Relaxed structures from a DFT study of these cases:
- W (Im-3m)
- pseudomorphic W on Pt(100)

They can include metastable forms and reference structures, such as a clean host or a free molecule. Learned potentials proposed many of the starting structures, and made any amorphous part.

Whole layers (Pt9W, net moment 0.9 μB), relaxed in r2SCAN+rVV10 with the first 2 atoms held:
10
Lattice="2.7759 0 0 0 2.7759 0 0 0 37.7" pbc="T T F"
Pt 0 0 2
Pt 1.388 1.388 3.963
Pt 2.775 2.775 5.912
Pt 1.387 1.387 7.872
Pt 2.775 2.775 9.836
Pt 1.387 1.387 11.793
Pt 2.776 2.776 13.754
Pt 1.388 1.388 15.729
Pt 0 0 17.812
W 1.388 1.388 19.67

Whole layers (Pt9W), relaxed in PBEsol with the first 2 atoms held:
10
Lattice="2.7707 0 0 0 2.7707 0 0 0 37.6299" pbc="T T F"
Pt 0 0 1.996
Pt 1.385 1.385 3.955
Pt 0 0 5.902
Pt 1.385 1.385 7.859
Pt 0 0 9.82
Pt 1.385 1.385 11.774
Pt 0 0 13.732
Pt 1.385 1.385 15.701
Pt 0 0 17.772
W 1.385 1.385 19.627

Whole layers (Pt9W), relaxed in rev-vdW-DF2 with the first 2 atoms held:
10
Lattice="2.7964 0 0 0 2.7964 0 0 0 37.9786" pbc="T T F"
Pt 0 0 2.015
Pt 1.398 1.398 3.992
Pt 0 0 5.957
Pt 1.398 1.398 7.933
Pt 0 0 9.912
Pt 1.398 1.398 11.884
Pt 0 0 13.861
Pt 1.399 1.399 15.849
Pt 0 0 17.942
W 1.399 1.399 19.801

Whole layers (Pt9W), relaxed in RPBE with the first 2 atoms held:
10
Lattice="2.8235 0 0 0 2.8235 0 0 0 38.3462" pbc="T T F"
Pt 0 0 2.034
Pt 1.412 1.412 4.031
Pt 0 0 6.013
Pt 1.412 1.412 8.007
Pt 0 0 10.005
Pt 1.412 1.412 11.995
Pt 0 0 13.991
Pt 1.411 1.411 15.997
Pt 2.823 2.823 18.123
W 1.411 1.411 19.979

Whole layers (Pt9W2, net moment 0.7 μB), relaxed in r2SCAN+rVV10 with the first 2 atoms held:
11
Lattice="2.7759 0 0 0 2.7759 0 0 0 37.7" pbc="T T F"
Pt 0 0 2
Pt 1.388 1.388 3.963
Pt 2.776 2.776 5.914
Pt 1.387 1.387 7.877
Pt 2.775 2.775 9.842
Pt 1.387 1.387 11.801
Pt 2.775 2.775 13.764
Pt 1.387 1.387 15.747
Pt 2.775 2.775 17.83
W 1.387 1.387 19.681
W 2.775 2.775 21.794

Whole layers (Pt9W2, net moment 0.9 μB), relaxed in r2SCAN+rVV10 with the first 2 atoms held:
11
Lattice="2.7759 0 0 0 2.7759 0 0 0 37.7" pbc="T T F"
Pt 0 0 2
Pt 1.388 1.388 3.963
Pt 2.775 2.774 5.915
Pt 1.387 1.385 7.879
Pt 2.775 2.772 9.845
Pt 1.387 1.383 11.804
Pt 2.775 2.77 13.766
Pt 1.387 1.38 15.745
Pt 2.768 2.76 17.832
W 1.347 1.34 19.707
W 0.331 0.323 21.828

Whole layers (Pt9W2), relaxed in PBEsol with the first 2 atoms held:
11
Lattice="2.7707 0 0 0 2.7707 0 0 0 37.6299" pbc="T T F"
Pt 0 0 1.996
Pt 1.385 1.385 3.955
Pt 0.001 0.002 5.903
Pt 1.388 1.389 7.861
Pt 0.004 0.006 9.821
Pt 1.391 1.393 11.777
Pt 0.007 0.009 13.735
Pt 1.393 1.395 15.708
Pt 0.003 0.005 17.785
W 1.357 1.359 19.655
W 0.31 0.312 21.764

Whole layers (Pt9W2), relaxed in rev-vdW-DF2 with the first 2 atoms held:
11
Lattice="2.7964 0 0 0 2.7964 0 0 0 37.9786" pbc="T T F"
Pt 0 0 2.015
Pt 1.398 1.398 3.992
Pt 0 0 5.957
Pt 1.399 1.399 7.933
Pt 0.002 0.001 9.911
Pt 1.401 1.4 11.884
Pt 0.003 0.003 13.861
Pt 1.402 1.401 15.852
Pt 2.794 2.793 17.952
W 1.357 1.357 19.831
W 0.341 0.341 21.945

Whole layers (Pt9W2), relaxed in RPBE with the first 2 atoms held:
11
Lattice="2.8235 0 0 0 2.8235 0 0 0 38.3462" pbc="T T F"
Pt 0 0 2.034
Pt 1.412 1.412 4.031
Pt 2.823 2.823 6.014
Pt 1.41 1.411 8.009
Pt 2.822 2.823 10.008
Pt 1.41 1.412 12.001
Pt 2.821 0 13.997
Pt 1.409 1.412 16.008
Pt 2.813 2.816 18.136
W 1.363 1.366 20.022
W 0.34 0.343 22.143

Whole layers (Pt9W3, net moment 0.9 μB), relaxed in r2SCAN+rVV10 with the first 2 atoms held:
12
Lattice="2.7759 0 0 0 2.7759 0 0 0 37.7" pbc="T T F"
Pt 0 0 2
Pt 1.388 1.388 3.963
Pt 0 0 5.915
Pt 1.388 1.388 7.879
Pt 0.001 0.001 9.845
Pt 1.389 1.389 11.805
Pt 0.001 0.001 13.766
Pt 1.388 1.388 15.746
Pt 2.772 2.772 17.833
W 1.389 1.389 19.704
W 2.64 2.64 21.872
W 0.919 0.919 23.994

Whole layers (Pt9W3, net moment 0.9 μB), relaxed in r2SCAN+rVV10 with the first 2 atoms held:
12
Lattice="2.7759 0 0 0 2.7759 0 0 0 37.7" pbc="T T F"
Pt 0 0 2
Pt 1.388 1.388 3.963
Pt 0 0 5.915
Pt 1.388 1.388 7.879
Pt 0 0 9.845
Pt 1.388 1.388 11.805
Pt 0 0 13.766
Pt 1.389 1.389 15.746
Pt 0.007 0.006 17.833
W 1.389 1.389 19.704
W 0.139 0.139 21.871
W 1.859 1.86 23.992

Whole layers (Pt9W3), relaxed in PBEsol with the first 2 atoms held:
12
Lattice="2.7707 0 0 0 2.7707 0 0 0 37.6299" pbc="T T F"
Pt 0 0 1.996
Pt 1.385 1.385 3.955
Pt 2.769 2.769 5.903
Pt 1.381 1.381 7.861
Pt 2.765 2.765 9.822
Pt 1.378 1.378 11.778
Pt 2.763 2.763 13.736
Pt 1.377 1.377 15.71
Pt 2.758 2.758 17.786
W 1.379 1.379 19.658
W 2.647 2.647 21.812
W 0.941 0.941 23.917

Whole layers (Pt9W3), relaxed in rev-vdW-DF2 with the first 2 atoms held:
12
Lattice="2.7964 0 0 0 2.7964 0 0 0 37.9786" pbc="T T F"
Pt 0 0 2.015
Pt 1.398 1.398 3.992
Pt 2.795 2.795 5.957
Pt 1.395 1.395 7.934
Pt 2.791 2.791 9.912
Pt 1.392 1.392 11.887
Pt 2.789 2.789 13.863
Pt 1.389 1.389 15.856
Pt 2.782 2.782 17.954
W 1.391 1.391 19.829
W 2.655 2.655 21.986
W 0.906 0.906 24.093

Whole layers (Pt9W3), relaxed in RPBE with the first 2 atoms held:
12
Lattice="2.8235 0 0 0 2.8235 0 0 0 38.3462" pbc="T T F"
Pt 0 0 2.034
Pt 1.412 1.412 4.031
Pt 2.823 2.823 6.014
Pt 1.411 1.411 8.009
Pt 2.822 2.822 10.007
Pt 1.41 1.41 12.001
Pt 2.821 2.821 13.996
Pt 1.408 1.408 16.009
Pt 2.814 2.814 18.137
W 1.41 1.41 20.018
W 2.68 2.68 22.189
W 0.913 0.913 24.302

Whole layers (Pt9W), relaxed in r2SCAN+rVV10 with the first 2 atoms held:
10
Lattice="2.7759 0 0 0 2.7759 0 0 0 37.7" pbc="T T F"
Pt 0 0 2
Pt 1.388 1.388 3.963
Pt 2.775 2.775 5.911
Pt 1.387 1.387 7.87
Pt 2.775 2.775 9.829
Pt 1.387 1.387 11.793
Pt 2.775 2.775 13.768
Pt 1.387 1.387 15.848
W 2.775 2.775 17.743
Pt 1.387 1.387 19.577

Whole layers (Pt9W), relaxed in PBEsol with the first 2 atoms held:
10
Lattice="2.7707 0 0 0 2.7707 0 0 0 37.6299" pbc="T T F"
Pt 0 0 1.996
Pt 1.385 1.385 3.955
Pt 0 0 5.901
Pt 1.386 1.386 7.856
Pt 0.001 0.001 9.812
Pt 1.386 1.386 11.772
Pt 0.001 0.001 13.74
Pt 1.386 1.386 15.812
W 0.001 0.001 17.704
Pt 1.386 1.386 19.532

Whole layers (Pt9W), relaxed in rev-vdW-DF2 with the first 2 atoms held:
10
Lattice="2.7964 0 0 0 2.7964 0 0 0 37.9786" pbc="T T F"
Pt 0 0 2.015
Pt 1.398 1.398 3.992
Pt 0 0 5.955
Pt 1.398 1.398 7.928
Pt 0 0 9.901
Pt 1.398 1.398 11.879
Pt 0 0 13.867
Pt 1.398 1.398 15.96
W 2.796 2.796 17.857
Pt 1.398 1.398 19.695

Whole layers (Pt9W), relaxed in RPBE with the first 2 atoms held:
10
Lattice="2.8235 0 0 0 2.8235 0 0 0 38.3462" pbc="T T F"
Pt 0 0 2.034
Pt 1.412 1.412 4.031
Pt 0 0 6.012
Pt 1.412 1.412 8.006
Pt 0 0 10.001
Pt 1.412 1.412 11.999
Pt 0 0 14.007
Pt 1.412 1.412 16.13
W 0 0 18.032
Pt 1.412 1.412 19.88
